Relaxed surfaces of Ba2Ta15O32 (R-3)

Miller indices refer to the conventional cell with roughly a = 7.8 Å, c = 35.4 Å. A slab's termination, or an adsorbate's site, needn't be the most stable one. Unless it was free, the lattice is the bulk crystal's, which may come from another functional.

A (0001) slab with F added as an adsorbate (4 Ba, 1 F, 64 O and 30 Ta atoms), relaxed in r2SCAN with the first 55 atoms held:
99
Lattice="7.8001 0 0 0 13.5102 0 0 0 27.6684" pbc="T T F"
Ta 0.003 0.038 7.279
O 0.799 11.913 7.636
O 5.988 0.152 7.66
O 1.016 1.498 7.683
O 5.161 8.198 7.742
O 4.57 4.968 7.772
O 2.018 7.107 7.773
Ba 0.015 8.856 7.8
Ba 3.846 2.424 7.873
O 1.663 4.119 8.146
O 7.327 6.1 8.149
O 6.624 3.233 8.179
O 2.778 10.032 8.153
O 5.549 10.893 8.183
O 3.381 12.905 8.155
Ta 5.925 5.011 8.905
Ta 1.376 5.907 8.897
Ta 4.464 9.329 8.886
Ta 2.208 11.649 9.076
Ta 5.103 12.517 9.077
Ta 0.441 2.939 9.16
O 0.018 4.474 10.12
O 0.976 10.396 10.132
O 3.87 11.35 10.097
O 4.605 0.716 10.154
O 2.217 2.409 10.161
O 4.906 3.626 10.193
O 0.68 7.449 10.182
O 6.101 9.193 10.175
O 5.497 6.342 10.348
O 3.473 8.346 10.332
O 6.608 12.354 10.345
O 1.588 13.061 10.349
O 7.382 1.582 10.357
O 2.746 5.584 10.351
Ta 2.978 0.932 11.429
Ta 5.503 2.116 11.431
Ta 3.23 3.716 11.438
Ta 6.878 7.685 11.434
Ta 1.606 8.864 11.427
Ta 7.105 10.458 11.428
Ta 3.902 6.756 11.501
Ta 0.002 0.001 11.552
O 6.238 0.497 12.583
O 1.214 1.107 12.575
O 6.586 3.396 12.594
O 1.563 4.006 12.585
O 4.244 5.151 12.579
O 7.452 6.114 12.598
O 2.337 7.267 12.569
O 5.119 7.851 12.586
O 2.681 10.163 12.583
O 5.463 10.746 12.599
O 0.348 11.9 12.571
O 3.556 12.862 12.589
Ta 7.799 4.501 13.604
Ta 4.57 0.788 13.729
Ta 2.302 2.385 13.734
Ta 4.819 3.566 13.736
Ta 0.693 7.561 13.736
Ta 6.197 9.151 13.738
Ta 0.92 10.327 13.732
Ta 3.897 11.257 13.66
O 0.418 2.929 14.816
O 6.214 4.948 14.825
O 1.186 5.659 14.827
O 4.327 9.669 14.843
O 2.308 11.67 14.827
O 5.053 12.428 14.823
O 7.792 0.025 15.032
O 2.894 0.872 14.982
O 5.587 2.096 15.012
O 3.19 3.784 15.024
O 3.927 6.657 15.049
O 6.826 7.613 15.044
O 1.702 8.822 15.004
O 7.119 10.569 14.995
Ta 7.375 1.556 15.981
Ta 2.692 5.507 16.068
Ta 5.581 6.358 16.065
Ta 3.339 8.694 16.283
Ta 6.416 12.109 16.27
Ta 1.88 12.994 16.262
O 6.15 0.398 17.02
O 1.172 1.268 16.992
O 4.404 5.119 17.017
O 2.26 7.117 16.988
O 5.024 7.966 17.014
O 0.469 11.92 17.019
Ba 3.956 2.058 17.254
Ba 7.791 9.179 17.339
O 2.647 9.821 17.432
O 5.775 10.915 17.401
O 3.232 13.042 17.4
O 6.822 3.068 17.456
O 1.715 4.358 17.46
O 7.038 6.018 17.482
Ta 7.788 4.457 18.093
F 7.778 4.429 19.962

A (0001) slab (4 Ba, 64 O and 30 Ta atoms), relaxed in RPBE:
98
Lattice="7.9176 0 0 0 13.7136 0 0 0 27.9095" pbc="T T F"
Ta 0.008 0.03 8.533
O 6.1 0.121 8.942
O 1.001 1.52 8.943
O 0.844 12.119 8.915
O 4.676 5.032 9.049
O 2.003 7.163 9.038
O 5.225 8.372 9.015
Ba 0.007 8.937 9.092
Ba 3.884 2.502 9.173
O 6.729 3.278 9.49
O 1.675 4.178 9.452
O 7.423 6.174 9.47
O 2.835 10.194 9.471
O 5.624 11.071 9.505
O 3.445 13.093 9.46
Ta 6.015 5.067 10.23
Ta 1.38 5.978 10.217
Ta 4.54 9.491 10.206
Ta 2.256 11.834 10.401
Ta 5.179 12.714 10.4
Ta 0.437 2.975 10.485
O 3.925 11.549 11.436
O 4.674 0.733 11.499
O 2.257 2.44 11.496
O 4.967 3.669 11.528
O 0.021 4.517 11.455
O 0.686 7.57 11.515
O 6.202 9.333 11.515
O 0.998 10.556 11.476
O 7.504 1.61 11.703
O 2.781 5.679 11.68
O 5.572 6.424 11.681
O 3.539 8.472 11.664
O 6.698 12.549 11.69
O 1.61 13.25 11.689
Ta 3.031 0.947 12.792
Ta 5.58 2.151 12.794
Ta 3.271 3.765 12.795
Ta 3.96 6.861 12.841
Ta 6.987 7.803 12.792
Ta 1.627 9.005 12.785
Ta 7.214 10.611 12.79
Ta 0.003 13.712 12.902
O 1.247 1.107 13.941
O 4.288 5.223 13.934
O 2.375 7.394 13.929
O 5.206 7.958 13.945
O 0.337 12.077 13.942
O 6.341 0.523 13.951
O 6.671 3.464 13.968
O 1.577 4.048 13.959
O 7.581 6.207 13.968
O 2.712 10.327 13.965
O 5.542 10.891 13.98
O 3.63 13.061 13.975
Ta 7.915 4.573 15.007
Ta 4.646 0.806 15.115
Ta 2.338 2.42 15.115
Ta 4.887 3.624 15.118
Ta 0.704 7.674 15.119
Ta 6.29 9.28 15.124
Ta 0.931 10.482 15.117
Ta 3.958 11.424 15.069
O 0.414 2.961 16.206
O 6.308 5.035 16.22
O 1.219 5.736 16.219
O 4.379 9.813 16.246
O 2.346 11.861 16.228
O 5.137 12.606 16.23
O 2.951 0.902 16.381
O 5.661 2.131 16.414
O 3.243 3.838 16.41
O 6.919 7.729 16.434
O 1.715 8.952 16.395
O 7.232 10.715 16.395
O 7.897 0.054 16.454
O 3.992 6.736 16.473
Ta 7.48 1.596 17.425
Ta 2.738 5.57 17.51
Ta 5.662 6.451 17.509
Ta 3.377 8.794 17.704
Ta 6.537 12.307 17.693
Ta 1.902 13.218 17.679
O 1.189 1.293 18.42
O 4.473 5.191 18.45
O 2.294 7.214 18.404
O 5.083 8.09 18.438
O 0.495 12.111 18.44
O 6.242 0.393 18.457
Ba 4.034 2.069 18.736
Ba 7.91 9.348 18.817
O 2.692 9.913 18.894
O 5.914 11.122 18.871
O 3.241 13.253 18.861
O 6.917 3.051 18.967
O 1.818 4.451 18.968
O 7.074 6.166 18.995
Ta 7.909 4.541 19.377

A (0001) slab with N added as an adsorbate (4 Ba, 1 N, 64 O and 30 Ta atoms), relaxed in RPBE with the first 77 atoms held:
99
Lattice="7.9176 0 0 0 13.7136 0 0 0 27.9095" pbc="T T F"
Ta 0.008 0.03 7.283
O 6.1 0.121 7.692
O 1.001 1.52 7.693
O 0.844 12.119 7.665
O 4.676 5.032 7.799
O 2.003 7.163 7.788
O 5.225 8.372 7.765
Ba 0.007 8.937 7.842
Ba 3.884 2.502 7.923
O 6.729 3.278 8.24
O 1.675 4.178 8.202
O 7.423 6.174 8.22
O 2.835 10.194 8.221
O 3.445 13.093 8.21
O 5.624 11.071 8.255
Ta 6.015 5.067 8.98
Ta 1.38 5.978 8.967
Ta 4.54 9.491 8.956
Ta 5.179 12.714 9.15
Ta 0.437 2.975 9.235
Ta 2.256 11.834 9.151
O 4.674 0.733 10.249
O 2.257 2.44 10.246
O 0.021 4.517 10.205
O 0.998 10.556 10.226
O 3.925 11.549 10.186
O 4.967 3.669 10.278
O 0.686 7.57 10.265
O 6.202 9.333 10.265
O 2.781 5.679 10.43
O 5.572 6.424 10.431
O 3.539 8.472 10.414
O 6.698 12.549 10.44
O 1.61 13.25 10.439
O 7.504 1.61 10.453
Ta 3.031 0.947 11.542
Ta 5.58 2.151 11.544
Ta 3.271 3.765 11.545
Ta 6.987 7.803 11.542
Ta 1.627 9.005 11.535
Ta 7.214 10.611 11.54
Ta 3.96 6.861 11.591
Ta 0.003 13.712 11.652
O 6.341 0.523 12.701
O 1.247 1.107 12.691
O 6.671 3.464 12.718
O 1.577 4.048 12.709
O 4.288 5.223 12.684
O 7.581 6.207 12.718
O 2.375 7.394 12.679
O 5.206 7.958 12.695
O 2.712 10.327 12.715
O 5.542 10.891 12.73
O 0.337 12.077 12.692
O 3.63 13.061 12.725
Ta 7.915 4.573 13.757
Ta 3.958 11.424 13.819
Ta 4.646 0.806 13.865
Ta 2.338 2.42 13.865
Ta 4.887 3.624 13.868
Ta 0.704 7.674 13.869
Ta 6.29 9.28 13.874
Ta 0.931 10.482 13.867
O 0.414 2.961 14.956
O 6.308 5.035 14.97
O 1.219 5.736 14.969
O 4.379 9.813 14.996
O 2.346 11.861 14.978
O 5.137 12.606 14.98
O 2.951 0.902 15.131
O 1.715 8.952 15.145
O 7.232 10.715 15.145
O 7.897 0.054 15.204
O 5.661 2.131 15.164
O 3.243 3.838 15.16
O 3.992 6.736 15.223
O 6.919 7.729 15.184
Ta 7.47 1.63 16.243
Ta 2.726 5.554 16.324
Ta 5.681 6.439 16.327
Ta 1.89 13.236 16.445
Ta 3.388 8.752 16.47
Ta 6.57 12.315 16.454
O 6.232 0.372 17.215
O 1.199 1.291 17.183
O 4.477 5.178 17.218
O 2.279 7.222 17.174
O 5.092 8.108 17.209
O 0.514 12.098 17.206
Ba 4.067 2.104 17.65
O 6.877 2.992 17.629
O 1.823 4.438 17.637
O 2.691 9.893 17.636
O 5.944 11.115 17.616
O 3.246 13.27 17.604
O 7.086 6.17 17.654
Ba 7.912 9.306 17.705
Ta 7.891 4.498 18.31
N 7.885 4.477 20.102

A (0001) slab with H added as an adsorbate (4 Ba, 1 H, 64 O and 30 Ta atoms), relaxed in RPBE with the first 77 atoms held:
99
Lattice="7.9176 0 0 0 13.7136 0 0 0 27.9095" pbc="T T F"
Ta 0.008 0.03 7.283
O 6.1 0.121 7.692
O 1.001 1.52 7.693
O 0.844 12.119 7.665
O 4.676 5.032 7.799
O 2.003 7.163 7.788
O 5.225 8.372 7.765
Ba 0.007 8.937 7.842
Ba 3.884 2.502 7.923
O 6.729 3.278 8.24
O 1.675 4.178 8.202
O 7.423 6.174 8.22
O 2.835 10.194 8.221
O 3.445 13.093 8.21
O 5.624 11.071 8.255
Ta 6.015 5.067 8.98
Ta 1.38 5.978 8.967
Ta 4.54 9.491 8.956
Ta 5.179 12.714 9.15
Ta 0.437 2.975 9.235
Ta 2.256 11.834 9.151
O 4.674 0.733 10.249
O 2.257 2.44 10.246
O 0.021 4.517 10.205
O 0.998 10.556 10.226
O 3.925 11.549 10.186
O 4.967 3.669 10.278
O 0.686 7.57 10.265
O 6.202 9.333 10.265
O 2.781 5.679 10.43
O 5.572 6.424 10.431
O 3.539 8.472 10.414
O 6.698 12.549 10.44
O 1.61 13.25 10.439
O 7.504 1.61 10.453
Ta 3.031 0.947 11.542
Ta 5.58 2.151 11.544
Ta 3.271 3.765 11.545
Ta 6.987 7.803 11.542
Ta 1.627 9.005 11.535
Ta 7.214 10.611 11.54
Ta 3.96 6.861 11.591
Ta 0.003 13.712 11.652
O 6.341 0.523 12.701
O 1.247 1.107 12.691
O 6.671 3.464 12.718
O 1.577 4.048 12.709
O 4.288 5.223 12.684
O 7.581 6.207 12.718
O 2.375 7.394 12.679
O 5.206 7.958 12.695
O 2.712 10.327 12.715
O 5.542 10.891 12.73
O 0.337 12.077 12.692
O 3.63 13.061 12.725
Ta 7.915 4.573 13.757
Ta 3.958 11.424 13.819
Ta 4.646 0.806 13.865
Ta 2.338 2.42 13.865
Ta 4.887 3.624 13.868
Ta 0.704 7.674 13.869
Ta 6.29 9.28 13.874
Ta 0.931 10.482 13.867
O 0.414 2.961 14.956
O 6.308 5.035 14.97
O 1.219 5.736 14.969
O 4.379 9.813 14.996
O 2.346 11.861 14.978
O 5.137 12.606 14.98
O 2.951 0.902 15.131
O 1.715 8.952 15.145
O 7.232 10.715 15.145
O 7.897 0.054 15.204
O 5.661 2.131 15.164
O 3.243 3.838 15.16
O 3.992 6.736 15.223
O 6.919 7.729 15.184
Ta 7.486 1.593 16.16
Ta 2.742 5.578 16.242
Ta 5.658 6.454 16.24
Ta 3.379 8.8 16.449
Ta 6.529 12.311 16.439
Ta 1.903 13.214 16.423
O 6.247 0.406 17.21
O 1.187 1.296 17.17
O 4.467 5.196 17.202
O 2.298 7.211 17.155
O 5.087 8.082 17.188
O 0.491 12.114 17.187
Ba 4.025 2.05 17.453
Ba 0.001 9.373 17.542
O 2.698 9.919 17.643
O 5.909 11.128 17.62
O 3.241 13.25 17.606
O 6.949 3.101 17.712
O 1.748 4.457 17.69
O 7.103 6.11 17.714
Ta 7.908 4.542 18.28
H 7.903 4.522 20.072

A (0001) slab with Ta17O36 beyond the crystal's formula (6 Ba, 132 O and 62 Ta atoms), relaxed in r2SCAN:
200
Lattice="7.8001 0 0 0 13.5102 0 0 0 41.7971" pbc="T T F"
O 0.048 13.371 7.607
O 3.82 6.879 7.697
Ta 0.052 13.435 9.327
Ta 3.83 6.816 9.419
O 6.091 0.051 10.025
O 0.982 1.422 10.041
O 4.667 5.244 10.074
O 2.055 6.948 10.116
O 4.904 8.254 10.094
O 0.771 11.817 10.063
Ba 7.783 8.965 10.241
O 6.723 3.289 10.539
O 1.637 4.175 10.53
O 3.387 12.803 10.521
O 7.261 6.164 10.593
O 2.722 9.956 10.574
O 5.566 10.879 10.593
Ta 0.608 2.75 11.344
Ta 6.003 4.852 11.368
Ta 2.15 11.675 11.438
Ta 5.132 12.641 11.364
Ta 1.189 5.779 11.473
Ta 4.395 9.553 11.46
O 0.009 4.511 12.461
O 6.107 9.163 12.541
O 0.984 10.374 12.536
O 3.876 11.249 12.46
O 4.605 0.628 12.577
O 2.151 2.453 12.59
O 4.94 3.68 12.592
O 0.694 7.475 12.551
O 7.379 1.602 12.688
O 2.719 5.605 12.731
O 5.499 6.312 12.743
O 6.614 12.338 12.711
O 1.59 13.07 12.696
O 3.49 8.362 12.752
Ta 2.97 0.953 13.794
Ta 5.494 2.1 13.786
Ta 3.237 3.705 13.801
Ta 6.867 7.695 13.83
Ta 1.592 8.853 13.834
Ta 7.127 10.468 13.821
Ta 7.77 0.022 13.893
Ta 3.93 6.735 13.925
O 1.212 1.102 14.946
O 0.347 11.909 14.939
O 6.23 0.5 14.959
O 6.591 3.379 14.963
O 1.576 4.016 14.966
O 4.249 5.144 14.982
O 7.447 6.109 14.973
O 2.335 7.257 14.961
O 5.115 7.864 14.978
O 2.683 10.155 14.966
O 5.46 10.762 14.963
O 3.531 12.864 14.958
Ta 0.002 4.493 15.961
Ta 3.894 11.267 15.969
Ta 4.565 0.798 16.103
Ta 2.305 2.391 16.104
Ta 4.822 3.549 16.111
Ta 0.675 7.559 16.122
Ta 6.207 9.155 16.122
Ta 0.915 10.324 16.114
O 0.45 2.897 17.185
O 6.19 4.912 17.185
O 1.162 5.687 17.188
O 4.343 9.662 17.19
O 2.285 11.675 17.19
O 5.061 12.452 17.186
O 2.875 0.862 17.399
O 5.612 2.053 17.4
O 3.209 3.824 17.402
O 6.779 7.621 17.412
O 1.71 8.825 17.41
O 7.105 10.592 17.407
O 7.797 0.001 17.498
O 3.9 6.755 17.496
Ta 7.32 1.779 18.49
Ta 2.599 5.45 18.485
Ta 5.681 6.274 18.49
Ta 3.423 8.535 18.494
Ta 6.493 12.21 18.497
Ta 1.777 13.038 18.494
O 6.2 0.4 19.463
O 1.141 1.187 19.46
O 4.356 5.17 19.457
O 2.301 7.15 19.456
O 5.041 7.937 19.461
O 0.45 11.932 19.462
O 6.922 3.125 19.765
O 1.638 4.432 19.767
O 7.045 5.953 19.767
O 3.02 9.876 19.772
O 5.53 11.189 19.768
O 3.141 12.709 19.769
Ba 3.898 2.254 19.929
Ba 0.002 9.006 19.935
Ta 0.004 4.503 20.895
Ta 3.896 11.259 20.903
Ba 3.898 6.756 21.862
Ba 0.002 13.508 21.868
O 0.759 3.053 22.028
O 6.17 4.573 22.029
O 0.88 5.886 22.025
O 4.656 9.809 22.031
O 2.262 11.33 22.031
O 4.778 12.637 22.032
O 2.759 1.065 22.337
O 5.5 1.852 22.334
O 3.45 3.83 22.335
O 6.66 7.825 22.337
O 1.599 8.612 22.341
O 7.344 10.592 22.34
Ta 4.381 0.473 23.308
Ta 2.123 2.724 23.304
Ta 5.207 3.552 23.3
Ta 0.478 7.227 23.303
Ta 6.02 9.487 23.307
Ta 1.301 10.312 23.312
O 3.903 2.251 24.3
O 0 9.007 24.301
O 6.088 0.199 24.397
O 1.025 1.39 24.398
O 4.595 5.17 24.39
O 2.19 6.937 24.387
O 4.921 8.141 24.385
O 0.691 11.938 24.395
O 6.639 3.31 24.611
O 1.615 4.087 24.608
O 7.357 6.1 24.607
O 2.738 10.075 24.609
O 5.511 10.85 24.612
O 3.451 12.865 24.612
Ta 7.135 1.453 25.694
Ta 2.985 5.438 25.684
Ta 5.493 6.607 25.675
Ta 3.225 8.203 25.675
Ta 6.878 12.213 25.686
Ta 1.595 13.371 25.693
Ta 0.006 4.495 25.828
Ta 3.898 11.268 25.836
O 5.47 1.752 26.838
O 0.369 2.897 26.839
O 6.24 5 26.834
O 1.217 5.607 26.831
O 6.585 7.898 26.819
O 1.565 8.505 26.836
O 4.254 9.653 26.824
O 7.452 10.618 26.815
O 2.324 11.746 26.831
O 5.109 12.383 26.834
O 2.688 1.149 26.851
O 3.553 3.853 26.858
Ta 3.931 2.23 27.904
Ta 7.77 9.027 27.872
Ta 6.206 0.151 28.011
Ta 0.93 1.299 28.003
Ta 4.573 5.293 27.976
Ta 2.308 6.909 27.963
Ta 4.833 8.067 27.967
Ta 0.663 12.057 27.996
O 0.41 7.4 29.045
O 4.321 0.65 29.109
O 2.31 2.692 29.101
O 5.086 3.423 29.086
O 6.201 9.45 29.054
O 1.181 10.157 29.066
O 7.095 1.623 29.22
O 3.206 8.287 29.246
O 6.76 12.082 29.205
O 1.75 13.308 29.207
O 0.024 4.513 29.337
O 2.916 5.388 29.261
O 5.593 6.599 29.257
O 3.891 11.25 29.336
Ta 7.305 6.209 30.337
Ta 2.711 9.983 30.325
Ta 6.568 3.121 30.433
Ta 1.75 4.087 30.359
Ta 5.697 10.91 30.429
Ta 3.293 13.012 30.453
O 6.134 4.883 31.204
O 1.178 5.805 31.223
O 4.439 9.598 31.204
O 0.513 2.959 31.276
O 2.263 11.587 31.267
O 4.977 12.473 31.258
Ba 3.917 6.797 31.557
O 3.129 3.945 31.734
O 6.797 7.508 31.703
O 1.845 8.814 31.682
O 7.034 10.518 31.723
O 2.918 0.83 31.756
O 5.609 2.201 31.772
Ta 0.07 8.946 32.378
Ta 3.848 2.327 32.47
O 0.08 8.883 34.1
O 3.852 2.391 34.19

A (0001) slab with Ta16O34 beyond the crystal's formula (2 Ba, 66 O and 31 Ta atoms), relaxed in r2SCAN:
99
Lattice="7.8001 0 0 -3.9001 6.7551 0 0 0 41.7971" pbc="T T F"
O -3.899 6.752 7.627
Ta -3.9 6.754 9.344
O 6.048 0.108 10.087
O 0.97 1.463 10.087
O 4.681 5.183 10.088
O -1.095 3.232 10.56
O 1.647 4.191 10.559
O -0.554 6.087 10.56
Ta 0.633 2.813 11.363
Ta -1.78 4.8 11.364
Ta 1.146 5.897 11.363
O -0.001 4.503 12.46
O 4.607 0.656 12.631
O 2.164 2.437 12.632
O 4.927 3.662 12.632
O -0.427 1.611 12.751
O 2.717 5.58 12.751
O -2.292 6.318 12.751
Ta 7.799 0 13.828
Ta 2.958 0.932 13.803
Ta 5.513 2.096 13.803
Ta 3.227 3.727 13.803
O 6.24 0.523 14.971
O 1.232 1.089 14.971
O -1.212 3.39 14.986
O 1.568 4.011 14.986
O 4.226 5.144 14.971
O -0.359 6.108 14.986
Ta -0.001 4.503 15.958
Ta 4.592 0.805 16.115
Ta 2.3 2.375 16.114
Ta 4.805 3.575 16.114
O 0.446 2.895 17.197
O -1.617 4.92 17.197
O 1.169 5.695 17.197
O 2.891 0.864 17.423
O 5.606 2.073 17.423
O 3.202 3.82 17.423
O 0 0 17.508
Ta -0.476 1.782 18.492
Ta 2.594 5.452 18.492
Ta -2.12 6.276 18.492
O 6.2 0.394 19.46
O 1.14 1.188 19.461
O 4.357 5.174 19.461
O -0.88 3.123 19.776
O 1.635 4.431 19.776
O -0.756 5.955 19.776
Ba 3.899 2.252 19.923
Ta 0 4.503 20.899
Ba 0.001 0 21.874
O 0.756 3.051 22.021
O -1.635 4.576 22.021
O 0.88 5.883 22.021
O 2.76 1.064 22.336
O 5.5 1.857 22.337
O 3.443 3.833 22.336
Ta 4.376 0.47 23.305
Ta 2.12 2.73 23.305
Ta 5.206 3.554 23.305
O 3.901 2.251 24.289
O 6.094 0.179 24.374
O 1.009 1.388 24.374
O 4.599 5.187 24.374
O -1.169 3.312 24.6
O 1.617 4.086 24.6
O -0.446 6.112 24.6
Ta -0.692 1.446 25.683
Ta 2.995 5.432 25.683
Ta -2.3 6.632 25.683
Ta 0.001 4.503 25.839
O 2.668 1.163 26.826
O 5.46 1.729 26.826
O 0.359 2.898 26.811
O 3.574 3.863 26.826
O -1.568 4.995 26.811
O 1.212 5.616 26.811
Ta 6.188 0.156 27.994
Ta 0.942 1.319 27.994
Ta 3.901 2.252 27.97
Ta 4.573 5.28 27.994
O 4.327 0.64 29.046
O 2.292 2.688 29.046
O 5.083 3.426 29.046
O -0.707 1.595 29.166
O 2.873 5.344 29.166
O -2.164 6.57 29.165
O 0.001 4.503 29.337
Ta -1.146 3.11 30.434
Ta 1.78 4.207 30.433
Ta -0.633 6.194 30.434
O 0.554 2.92 31.238
O -1.647 4.816 31.238
O 1.095 5.775 31.237
O 2.93 0.789 31.71
O 5.653 2.144 31.71
O 3.119 3.824 31.709
Ta 3.9 2.252 32.454
O 3.899 2.254 34.17

A (0001) slab with O2 beyond the crystal's formula (4 Ba, 66 O and 30 Ta atoms), relaxed in r2SCAN:
100
Lattice="7.8001 0 0 0 13.5102 0 0 0 29.9287" pbc="T T F"
O 0.007 13.416 7.73
Ta 0.026 13.447 9.462
O 7.064 1.574 10.1
Ba 0.029 4.639 10.12
O 2.689 5.294 10.143
O 5.839 6.403 10.147
O 6.809 12.015 10.146
O 1.824 13.34 10.116
O 3.265 8.57 10.159
Ba 3.996 11.129 10.195
O 4.443 0.581 10.537
O 5.057 3.466 10.521
O 0.521 7.403 10.515
O 6.158 9.394 10.517
O 2.269 2.611 10.57
O 1.215 10.294 10.559
Ta 3.378 4.151 11.281
Ta 6.475 7.624 11.254
Ta 1.895 8.527 11.271
Ta 2.707 0.976 11.439
Ta 5.631 1.84 11.41
Ta 7.383 10.61 11.512
O 3.956 2.154 12.464
O 6.833 3.118 12.53
O 1.713 4.324 12.548
O 0.005 9.032 12.464
O 7.156 6.067 12.569
O 2.93 9.878 12.597
O 5.605 11.095 12.555
O 3.228 12.792 12.576
O 6.235 0.428 12.739
O 1.199 1.14 12.732
O 4.382 5.135 12.735
O 2.337 7.168 12.713
O 5.084 7.914 12.721
O 0.471 11.886 12.792
Ta 0.699 3.037 13.768
Ta 6.249 4.646 13.836
Ta 0.943 5.88 13.773
Ta 4.6 9.765 13.783
Ta 4.838 12.595 13.813
Ta 3.924 6.75 13.864
Ta 2.348 11.385 13.875
Ta 0.009 13.493 13.923
O 7.469 1.601 14.947
O 2.327 2.757 14.942
O 2.67 5.662 14.918
O 4.232 0.651 14.982
O 5.127 3.346 14.956
O 5.48 6.24 14.956
O 0.33 7.428 14.975
O 3.57 8.334 14.954
O 6.22 9.522 14.973
O 1.23 10.1 15.011
O 6.573 12.415 14.973
O 1.573 13.005 14.986
Ta 3.891 2.269 16.006
Ta 6.862 3.167 16.115
Ta 1.553 4.377 16.054
Ta 7.1 5.996 16.146
Ta 7.776 9.012 16.064
Ta 5.451 11.116 16.092
Ta 2.957 9.882 16.156
Ta 3.201 12.724 16.161
O 3.429 3.876 17.137
O 2.701 1.112 17.197
O 5.465 1.823 17.19
O 6.616 7.848 17.208
O 1.563 8.593 17.216
O 7.318 10.627 17.194
O 0.97 5.884 17.332
O 0.672 2.97 17.353
O 6.096 4.666 17.374
O 4.544 9.695 17.36
O 2.187 11.438 17.381
O 4.867 12.643 17.398
O 7.744 0.097 17.464
O 3.895 6.73 17.464
Ta 4.317 5.152 18.417
Ta 6.069 0.411 18.519
Ta 1.193 1.276 18.49
Ta 0.522 11.611 18.648
Ta 2.005 7.235 18.657
Ta 5.226 8.138 18.675
O 7.257 1.67 19.392
O 2.685 5.468 19.37
O 5.542 6.368 19.412
O 3.379 8.359 19.414
O 6.643 12.295 19.407
O 1.631 13.15 19.358
Ba 7.704 4.633 19.734
O 4.636 0.678 19.829
O 2.076 2.422 19.813
O 4.891 3.747 19.783
O 0.635 7.191 19.77
O 5.861 9.359 19.782
O 1.211 10.468 19.785
Ba 3.871 11.123 19.808
Ta 3.874 2.315 20.467
O 3.893 2.346 22.198

A (0001) slab with TaO2 beyond the crystal's formula (2 Ba, 34 O and 16 Ta atoms), relaxed in r2SCAN:
52
Lattice="7.8001 0 0 -3.9001 6.7551 0 0 0 29.9287" pbc="T T F"
O 7.799 0 7.671
Ta 0 0 9.398
O 6.015 0.159 10.062
O 1.03 1.467 10.061
O 4.655 5.129 10.061
Ba 3.9 2.252 10.279
O -1.166 3.246 10.533
O 1.671 4.123 10.533
O -0.506 6.141 10.533
Ta 0.49 2.764 11.433
Ta -1.752 4.949 11.433
Ta 1.261 5.797 11.433
O 0 4.503 12.436
O 4.599 0.678 12.517
O 2.187 2.433 12.516
O 4.913 3.644 12.516
O -0.429 1.591 12.704
O 2.736 5.588 12.704
O -2.308 6.33 12.704
Ta 2.97 0.96 13.823
Ta 5.484 2.092 13.823
Ta 3.246 3.703 13.823
Ta 0 0 13.969
O 6.235 0.491 14.974
O 1.208 1.11 14.974
O -1.208 3.393 14.955
O 1.565 4.012 14.955
O 4.257 5.154 14.973
O -0.357 6.105 14.955
Ta 0 4.503 15.96
Ta 4.554 0.801 16.105
Ta 2.317 2.411 16.105
Ta 4.83 3.543 16.105
O 0.429 2.912 17.225
O -1.592 4.928 17.225
O 1.164 5.67 17.225
O 2.887 0.859 17.412
O 5.613 2.071 17.412
O 3.201 3.826 17.412
O 0 0 17.492
Ta -0.49 1.74 18.496
Ta 2.639 5.461 18.495
Ta -2.148 6.31 18.496
O 6.129 0.381 19.396
O 1.166 1.257 19.396
O 4.406 5.117 19.396
Ba 3.9 2.252 19.65
O -1.03 3.037 19.868
O 1.785 4.344 19.867
O -0.755 6.129 19.868
Ta 0 4.504 20.53
O 0.001 4.504 22.257
